Relaxed structures: Pmmn Cu3Al(100) on Fmmm Cs2P3(111)

5 cells of Cu3Al(100) on 2 of Cs2P3(111), with [011] along [1-10]; the film is strained by +2.5% and −3.8% in the plane and +0.4% along its normal. The learned potential PET-MAD placed the film on the substrate, for up to three pairs of terminations. DFT then relaxed up to 6 Å on each side of the interface, with the rest of the substrate held and the rest of the film rigid, and the same atoms of each slab alone.

The interface (30 Al, 32 Cs, 90 Cu and 48 P atoms), relaxed in r2SCAN+rVV10:
200
Lattice="6.8602 0 0 -0.3927 16.4634 0 0 0 50.4" pbc="T T F"
Cs 3.482 2.453 7.574
Cs -0.145 10.684 7.574
P 0 1.278 7.723
P 3.234 9.509 7.723
Cs 5.48 6.579 7.967
Cs 1.854 14.811 7.967
P -0.024 3.247 8.552
P 2.003 7.982 8.565
P 3.21 11.478 8.552
P 5.237 16.213 8.565
P 4.328 0.212 10.21
P 0.702 8.443 10.21
P 5.599 3.701 10.255
P 1.972 11.933 10.255
Cs 2.172 5.139 10.979
Cs 5.406 13.371 10.979
P 4.324 2.178 11.077
P 0.697 10.41 11.077
Cs 0.839 0.955 11.229
Cs 4.072 9.187 11.229
Cs 0.36 7.944 13.835
Cs 3.594 16.175 13.835
P 3.72 6.709 13.959
P 0.093 14.94 13.959
Cs 5.878 3.72 14.072
Cs 2.252 11.951 14.072
P 2.448 5.161 14.731
P 5.682 13.393 14.731
P 0.486 0.426 14.851
P 3.72 8.658 14.851
P 1.177 5.589 16.407
P 4.411 13.82 16.407
P 6.075 0.853 16.526
P 2.448 9.085 16.526
Cs 2.645 2.295 17.186
Cs 5.878 10.527 17.186
P 1.177 7.538 17.299
P 4.411 15.769 17.299
Cs 4.537 6.303 17.422
Cs 0.91 14.534 17.422
Cs 0.753 5.094 20.064
Cs 3.986 13.326 20.064
P 4.112 3.859 20.187
P 0.486 12.091 20.187
Cs 6.271 0.87 20.3
Cs 2.645 9.102 20.3
P 2.841 2.312 20.96
P 6.075 10.544 20.96
P 4.112 5.809 21.079
P 0.486 14.04 21.079
P 1.57 2.739 22.635
P 4.804 10.971 22.635
P 2.841 6.236 22.754
P 6.075 14.467 22.754
Cs 6.271 7.677 23.414
Cs 2.645 15.909 23.414
P 1.57 4.688 23.527
P 4.804 12.92 23.527
Cs 4.929 3.454 23.65
Cs 1.303 11.685 23.65
P 4.559 1.027 26.192
P 0.858 9.261 26.154
Cs 4.44 10.382 26.277
Cs 1.302 2.235 26.355
Cs 3.252 6.145 26.532
Cs 6.455 14.421 26.453
P -0.17 7.637 27.077
P 3.03 15.913 27.08
P 0.876 11.139 27.179
P 4.675 2.878 27.26
P 5.623 7.939 28.933
P 1.978 16.277 28.937
P -0.255 11.52 28.988
P 3.576 3.29 29.079
Cs 3.117 12.979 29.151
Cs 0.139 4.731 29.267
Cs 2.308 8.811 29.302
Cs 5.89 0.273 29.353
P 5.864 9.773 30.064
P 2.788 1.569 30.168
Cu 1.538 1.823 32.101
Cu 4.774 10.048 32.13
Cu 3.973 1.006 32.228
Cu 3.601 3.497 32.275
Al 3.154 5.936 32.298
Al 0.373 9.233 32.26
Cu -0.011 11.751 32.325
Al 1.54 15.744 32.285
Al 6.035 2.66 32.381
Cu 1.153 4.313 32.433
Cu 5.593 5.118 32.428
Cu 0.754 6.766 32.411
Cu 5.17 7.544 32.368
Cu 2.749 8.395 32.444
Cu 2.375 10.887 32.407
Al 4.394 12.526 32.409
Cu 1.984 13.336 32.426
Cu 6.381 14.18 32.395
Cu 3.977 14.988 32.415
Cu 6.414 0.178 32.464
Cu 2.569 0.65 34.361
Cu 4.603 2.303 34.408
Al 2.193 3.098 34.378
Cu 5.833 8.901 34.375
Al 3.443 9.726 34.409
Cu 0.971 10.529 34.44
Cu 5.429 11.337 34.41
Al 4.599 16.311 34.449
Cu 0.202 1.497 34.462
Cu 6.61 3.951 34.508
Cu 4.191 4.757 34.472
Cu 1.793 5.601 34.493
Al 6.222 6.42 34.471
Cu 3.779 7.224 34.46
Cu 1.386 8.063 34.51
Cu 3.002 12.201 34.508
Al 0.571 13.003 34.461
Cu 5.004 13.824 34.505
Cu 2.592 14.653 34.505
Cu 0.173 15.477 34.487
Cu 6.437 0.141 36.549
Cu 3.998 0.977 36.531
Cu 1.608 1.787 36.537
Al 6.022 2.604 36.546
Cu 3.615 3.426 36.53
Cu 5.221 7.573 36.532
Cu 2.826 8.376 36.549
Al 0.378 9.196 36.549
Cu 4.838 10.016 36.527
Cu 2.4 10.842 36.548
Cu -0.004 11.659 36.533
Al 1.607 15.799 36.545
Cu 1.192 4.253 36.554
Cu 5.638 5.083 36.56
Al 3.215 5.902 36.568
Cu 0.794 6.715 36.563
Al 4.434 12.481 36.561
Cu 2.008 13.31 36.57
Cu 6.443 14.142 36.578
Cu 4.038 14.958 36.556
Cu 2.6 0.619 38.643
Cu 0.184 1.443 38.647
Cu 4.62 2.272 38.646
Al 2.206 3.085 38.643
Cu 6.638 3.912 38.643
Cu 4.221 4.736 38.647
Cu 1.797 5.564 38.646
Al 6.243 6.378 38.643
Cu 3.815 7.205 38.643
Cu 1.399 8.028 38.647
Cu 5.835 8.857 38.646
Al 3.421 9.671 38.643
Cu 0.992 10.497 38.643
Cu 5.436 11.321 38.647
Cu 3.012 12.149 38.646
Al 0.598 12.963 38.643
Cu 5.03 13.79 38.643
Cu 2.614 14.614 38.647
Cu 0.189 15.442 38.646
Al 4.636 16.256 38.643
Cu 6.436 0.088 40.721
Cu 4.024 0.916 40.718
Cu 1.611 1.752 40.719
Al 6.036 2.572 40.73
Cu 3.614 3.381 40.721
Cu 1.201 4.209 40.718
Cu 5.649 5.044 40.719
Al 3.213 5.865 40.73
Cu 0.791 6.674 40.721
Cu 5.239 7.502 40.718
Cu 2.826 8.337 40.719
Al 0.391 9.158 40.73
Cu 4.829 9.966 40.721
Cu 2.416 10.794 40.718
Cu 0.003 11.63 40.719
Al 4.428 12.45 40.73
Cu 2.006 13.259 40.721
Cu 6.454 14.087 40.718
Cu 4.041 14.922 40.719
Al 1.605 15.743 40.73
Cu 2.623 0.608 42.806
Cu 0.198 1.432 42.794
Cu 4.638 2.257 42.811
Cu 6.661 3.901 42.806
Cu 4.235 4.725 42.794
Cu 1.815 5.549 42.811
Cu 3.838 7.194 42.806
Cu 1.413 8.018 42.794
Cu 5.853 8.842 42.811
Cu 1.015 10.486 42.806
Cu 5.45 11.31 42.794
Cu 3.03 12.135 42.811
Cu 5.053 13.779 42.806
Cu 2.628 14.603 42.794
Cu 0.208 15.428 42.811
Al 2.217 3.08 42.895
Al 6.254 6.373 42.895
Al 3.432 9.666 42.895
Al 0.609 12.959 42.895
Al 4.647 16.251 42.895

The strained slab of Pmmn Cu3Al(100) alone (30 Al and 90 Cu atoms), relaxed in r2SCAN+rVV10:
120
Lattice="6.8602 0 0 -0.3927 16.4634 0 0 0 24" pbc="T T F"
Al 6.007 2.631 6.666
Al 3.185 5.923 6.666
Al 0.362 9.216 6.666
Al 4.4 12.509 6.666
Al 1.577 15.802 6.666
Cu 6.407 0.167 6.775
Cu 3.982 0.991 6.78
Cu 1.56 1.815 6.776
Cu 3.584 3.459 6.774
Cu 1.159 4.284 6.78
Cu 5.598 5.107 6.776
Cu 0.762 6.752 6.775
Cu 5.197 7.577 6.78
Cu 2.775 8.4 6.776
Cu 4.8 10.045 6.775
Cu 2.375 10.869 6.78
Cu -0.047 11.693 6.776
Cu 1.977 13.337 6.774
Cu 6.412 14.162 6.779
Cu 3.99 14.985 6.776
Cu 2.574 0.667 8.849
Cu 4.62 2.335 8.848
Al 2.192 3.145 8.845
Cu 6.611 3.96 8.849
Cu 1.797 5.628 8.848
Al 6.23 6.438 8.845
Cu 3.789 7.253 8.848
Cu 5.835 8.921 8.848
Al 3.407 9.73 8.845
Cu 0.966 10.545 8.849
Cu 3.013 12.213 8.848
Al 0.585 13.023 8.845
Cu 5.004 13.838 8.848
Cu 0.189 15.506 8.848
Al 4.622 16.316 8.846
Cu 0.168 1.502 8.875
Cu 4.205 4.794 8.875
Cu 1.383 8.087 8.875
Cu 5.421 11.38 8.875
Cu 2.598 14.672 8.875
Cu 6.442 0.162 10.948
Cu 4.01 0.997 10.945
Cu 1.606 1.811 10.948
Cu 3.62 3.454 10.948
Cu 1.187 4.29 10.945
Cu 5.644 5.104 10.948
Cu 0.797 6.747 10.948
Cu 5.225 7.583 10.945
Cu 2.821 8.397 10.948
Cu 4.835 10.04 10.948
Cu 2.402 10.875 10.944
Cu -0.001 11.69 10.948
Cu 2.012 13.332 10.948
Cu 6.44 14.168 10.945
Cu 4.036 14.982 10.948
Al 6.034 2.636 10.954
Al 3.212 5.929 10.954
Al 0.389 9.222 10.954
Al 4.427 12.514 10.954
Al 1.604 15.807 10.954
Cu 2.593 0.661 13.04
Cu 0.176 1.485 13.044
Cu 4.612 2.314 13.043
Al 2.198 3.127 13.04
Cu 6.63 3.954 13.04
Cu 4.214 4.778 13.044
Cu 1.79 5.606 13.043
Al 6.236 6.42 13.04
Cu 3.808 7.247 13.04
Cu 1.391 8.07 13.044
Cu 5.827 8.899 13.043
Al 3.413 9.713 13.04
Cu 0.985 10.54 13.04
Cu 5.429 11.363 13.044
Cu 3.005 12.192 13.043
Al 0.591 13.005 13.04
Cu 5.023 13.832 13.04
Cu 2.606 14.656 13.044
Cu 0.182 15.484 13.043
Al 4.628 16.298 13.04
Cu 6.429 0.13 15.118
Cu 4.016 0.959 15.115
Cu 1.604 1.794 15.116
Al 6.028 2.615 15.127
Cu 3.607 3.423 15.118
Cu 1.194 4.251 15.115
Cu 5.641 5.087 15.116
Al 3.206 5.907 15.127
Cu 0.784 6.716 15.118
Cu 5.231 7.544 15.115
Cu 2.819 8.379 15.116
Al 0.383 9.2 15.127
Cu 4.822 10.008 15.118
Cu 2.409 10.836 15.115
Cu -0.004 11.672 15.116
Al 4.421 12.493 15.127
Cu 1.999 13.301 15.118
Cu 6.446 14.129 15.115
Cu 4.034 14.965 15.116
Al 1.598 15.785 15.127
Cu 2.616 0.651 17.203
Cu 0.191 1.474 17.191
Cu 4.631 2.299 17.208
Cu 6.653 3.943 17.203
Cu 4.228 4.767 17.191
Cu 1.808 5.592 17.208
Cu 3.831 7.236 17.203
Cu 1.406 8.06 17.191
Cu 5.846 8.884 17.208
Cu 1.008 10.529 17.203
Cu 5.443 11.352 17.191
Cu 3.023 12.177 17.208
Cu 5.046 13.821 17.203
Cu 2.62 14.645 17.191
Cu 0.2 15.47 17.208
Al 2.21 3.123 17.293
Al 6.247 6.415 17.293
Al 3.424 9.708 17.293
Al 0.602 13.001 17.293
Al 4.639 16.293 17.293
